Relaxed structures: C2/m NbTe2(20-1) on F-43m CdTe(110)

4 cells of NbTe2(20-1) on 5 of CdTe(110), with [132] along [1-11]; the film is strained by +4.3% and +0.8% in the plane and −2.0% along its normal. The learned potential PET-MAD placed the film on the substrate, for up to three pairs of terminations. DFT then relaxed up to 6 Å on each side of the interface, with the rest of the substrate held and the rest of the film rigid, and the same atoms of each slab alone.

The interface (50 Cd, 24 Nb and 98 Te atoms), relaxed in r2SCAN+rVV10:
172
Lattice="-9.2304 6.5269 0 -4.6152 -13.0538 0 0 0 48" pbc="T T F"
Te -9.233 -8.013 6.827
Te -4.618 -8.013 6.827
Te -9.233 -1.486 6.827
Te -4.618 -1.486 6.827
Te -9.233 5.041 6.827
Cd -6.927 -9.321 7.634
Cd -11.542 -2.794 7.634
Cd -6.927 -2.794 7.634
Cd -2.311 -2.794 7.634
Cd -6.927 3.733 7.634
Cd -9.232 -6.595 9.248
Cd -4.616 -6.595 9.248
Cd -9.232 -0.068 9.248
Cd -4.616 -0.068 9.248
Cd -9.232 6.459 9.248
Te -11.541 -4.948 9.376
Te -6.926 -4.948 9.376
Te -2.31 -4.948 9.376
Te -6.926 1.578 9.376
Te -2.31 1.578 9.376
Cd -6.923 -9.79 11.638
Te -9.23 -8.159 11.638
Te -4.615 -8.159 11.638
Cd -11.538 -3.264 11.638
Cd -6.923 -3.264 11.638
Cd -2.308 -3.264 11.638
Te -9.23 -1.632 11.638
Te -4.615 -1.632 11.638
Cd -6.923 3.263 11.638
Te -9.23 4.895 11.638
Cd -9.23 -6.527 13.946
Cd -4.615 -6.527 13.946
Te -11.538 -4.895 13.946
Te -6.923 -4.895 13.946
Te -2.308 -4.895 13.946
Cd -9.23 0 13.946
Cd -4.615 0 13.946
Cd 0 0 13.946
Te -6.923 1.632 13.946
Te -2.308 1.632 13.946
Cd -6.923 -9.79 16.253
Te -9.23 -8.159 16.253
Te -4.615 -8.159 16.253
Cd -11.538 -3.264 16.253
Cd -6.923 -3.264 16.253
Cd -2.308 -3.264 16.253
Te -9.23 -1.632 16.253
Te -4.615 -1.632 16.253
Cd -6.923 3.263 16.253
Te -9.23 4.895 16.253
Cd -9.23 -6.527 18.561
Cd -4.615 -6.527 18.561
Te -11.538 -4.895 18.561
Te -6.923 -4.895 18.561
Te -2.308 -4.895 18.561
Cd -9.23 0 18.561
Cd -4.615 0 18.561
Cd 0 0 18.561
Te -6.923 1.632 18.561
Te -2.308 1.632 18.561
Cd -6.923 -9.79 20.868
Te -9.23 -8.159 20.868
Te -4.615 -8.159 20.868
Cd -11.538 -3.264 20.868
Cd -6.923 -3.264 20.868
Cd -2.308 -3.264 20.868
Te -9.23 -1.632 20.868
Te -4.615 -1.632 20.868
Cd -6.923 3.263 20.868
Te -9.23 4.895 20.868
Cd -9.23 -6.527 23.176
Cd -4.615 -6.527 23.176
Te -11.538 -4.895 23.176
Te -6.923 -4.895 23.176
Te -2.308 -4.895 23.176
Cd -9.23 0 23.176
Cd -4.615 0 23.176
Cd 0 0 23.176
Te -6.923 1.632 23.176
Te -2.308 1.632 23.176
Te -9.233 -1.721 25.437
Te -4.64 -1.703 25.429
Te -9.239 4.841 25.428
Cd -6.852 -9.787 25.489
Te -9.198 -8.184 25.458
Te -4.568 -8.124 25.514
Cd -2.331 -3.328 25.535
Cd -6.91 3.248 25.501
Cd -6.923 -3.387 25.606
Cd -11.552 -3.343 25.565
Cd -4.578 -12.644 27.23
Cd -9.325 0.381 27.235
Cd -4.589 0.433 27.192
Cd -9.183 -6.128 27.309
Cd -4.575 -6.141 27.493
Te -6.965 1.704 27.816
Te -6.891 -11.261 27.852
Te -11.501 -4.791 27.972
Te -2.293 -4.652 27.985
Te -6.915 -4.747 28.083
Te -7.186 -8.977 31.042
Te -3.717 -7.353 30.957
Te -9.441 0.786 31.029
Te -4.213 -11.009 31.124
Te -9.907 -2.845 31.074
Te -6.454 -1.225 31.087
Te -5.996 2.451 31.126
Te -3.05 0.38 31.154
Te -10.272 -6.753 31.597
Te -3.36 -3.501 31.633
Te -9.128 4.661 31.593
Te -6.802 -5.14 31.703
Nb -5.69 -7.572 32.889
Nb -2.265 -5.938 32.862
Nb -12.061 -2.759 32.933
Nb -8.044 2.25 32.921
Nb -6.376 -10.944 32.997
Nb -9.166 -9.144 32.952
Nb -8.566 -1.143 32.978
Nb -5.192 0.465 33.023
Nb -12.661 -6.159 33.064
Nb -9.193 -4.506 33.063
Nb -5.755 -2.888 33.088
Nb -2.291 -1.292 33.104
Te -4.644 -5.329 34.341
Te -8.081 -6.921 34.379
Te -10.438 2.809 34.375
Te -6.965 4.487 34.397
Te -4.97 -9.25 34.825
Te -10.758 -1.08 34.81
Te -11.223 -4.689 34.904
Te -7.773 -3.054 34.948
Te -0.843 0.189 34.926
Te -7.317 0.558 34.87
Te -3.844 2.186 34.878
Te -4.319 -1.446 34.962
Te -10.231 -7.003 37.625
Te -6.769 -5.372 37.625
Te -3.308 -3.74 37.625
Te -9.077 4.419 37.625
Te -7.242 -8.994 37.688
Te -3.78 -7.362 37.688
Te -9.549 0.796 37.688
Te -6.088 2.428 37.688
Te -4.109 -11.308 38.172
Te -9.878 -3.15 38.172
Te -6.416 -1.518 38.172
Te -2.955 0.114 38.172
Nb -12.25 -7.191 39.479
Nb -8.789 -5.559 39.479
Nb -5.327 -3.927 39.479
Nb -1.866 -2.296 39.479
Nb -6.5 -10.698 39.603
Nb -9.372 -8.945 39.562
Nb -5.91 -7.313 39.562
Nb -2.449 -5.681 39.562
Nb -12.269 -2.539 39.603
Nb -8.807 -0.908 39.603
Nb -5.346 0.724 39.603
Nb -8.218 2.478 39.562
Te -11.181 -4.955 40.934
Te -7.72 -3.324 40.934
Te -4.258 -1.692 40.934
Te -0.797 -0.06 40.934
Te -8.06 -7.226 41.444
Te -4.598 -5.594 41.444
Te -10.368 2.564 41.444
Te -6.906 4.196 41.444
Te -5.052 -9.27 41.476
Te -10.821 -1.112 41.476
Te -7.36 0.52 41.476
Te -3.898 2.152 41.476

The strained slab of C2/m NbTe2(20-1) alone (24 Nb and 48 Te atoms), relaxed in r2SCAN+rVV10:
72
Lattice="-9.2304 6.5269 0 -4.6152 -13.0538 0 0 0 24" pbc="T T F"
Te -7.143 -9.029 6.763
Te -3.683 -7.399 6.769
Te -9.453 0.76 6.764
Te -5.992 2.392 6.769
Te -4.146 -11.047 6.853
Te -9.915 -2.888 6.853
Te -6.457 -1.258 6.853
Te -2.992 0.376 6.856
Te -10.254 -6.798 7.373
Te -6.791 -5.167 7.373
Te -3.332 -3.535 7.373
Te -9.1 4.623 7.373
Nb -9.153 -9.216 8.645
Nb -5.696 -7.586 8.647
Nb -2.231 -5.953 8.647
Nb -8.005 2.203 8.647
Nb -6.288 -10.966 8.734
Nb -12.053 -2.809 8.736
Nb -8.602 -1.18 8.735
Nb -5.136 0.451 8.735
Nb -12.647 -6.197 8.825
Nb -9.19 -4.567 8.825
Nb -5.726 -2.934 8.825
Nb -2.269 -1.304 8.826
Te -8.091 -6.989 10.108
Te -4.632 -5.357 10.107
Te -10.399 2.801 10.109
Te -6.939 4.433 10.106
Te -4.968 -9.267 10.594
Te -10.739 -1.11 10.594
Te -7.278 0.523 10.593
Te -3.816 2.154 10.59
Te -11.209 -4.737 10.681
Te -7.749 -3.105 10.677
Te -4.288 -1.474 10.681
Te -0.825 0.159 10.676
Te -7.231 -9.016 13.431
Te -3.769 -7.384 13.431
Te -10.22 -7.025 13.367
Te -6.759 -5.393 13.367
Te -3.297 -3.762 13.367
Te -9.539 0.775 13.431
Te -6.077 2.406 13.431
Te -9.066 4.397 13.367
Te -4.098 -11.33 13.915
Te -9.867 -3.171 13.915
Te -6.406 -1.54 13.915
Te -2.944 0.092 13.915
Nb -12.239 -7.213 15.222
Nb -8.778 -5.581 15.222
Nb -5.317 -3.949 15.222
Nb -1.855 -2.317 15.222
Nb -6.489 -10.72 15.346
Nb -9.361 -8.966 15.305
Nb -5.9 -7.335 15.305
Nb -2.438 -5.703 15.305
Nb -12.258 -2.561 15.346
Nb -8.797 -0.929 15.346
Nb -5.335 0.702 15.346
Nb -8.207 2.456 15.305
Te -11.17 -4.977 16.677
Te -7.709 -3.346 16.677
Te -4.248 -1.714 16.677
Te -0.786 -0.082 16.677
Te -5.041 -9.292 17.219
Te -8.049 -7.248 17.186
Te -4.588 -5.616 17.186
Te -10.81 -1.133 17.219
Te -7.349 0.498 17.219
Te -3.888 2.13 17.219
Te -10.357 2.543 17.186
Te -6.896 4.174 17.186
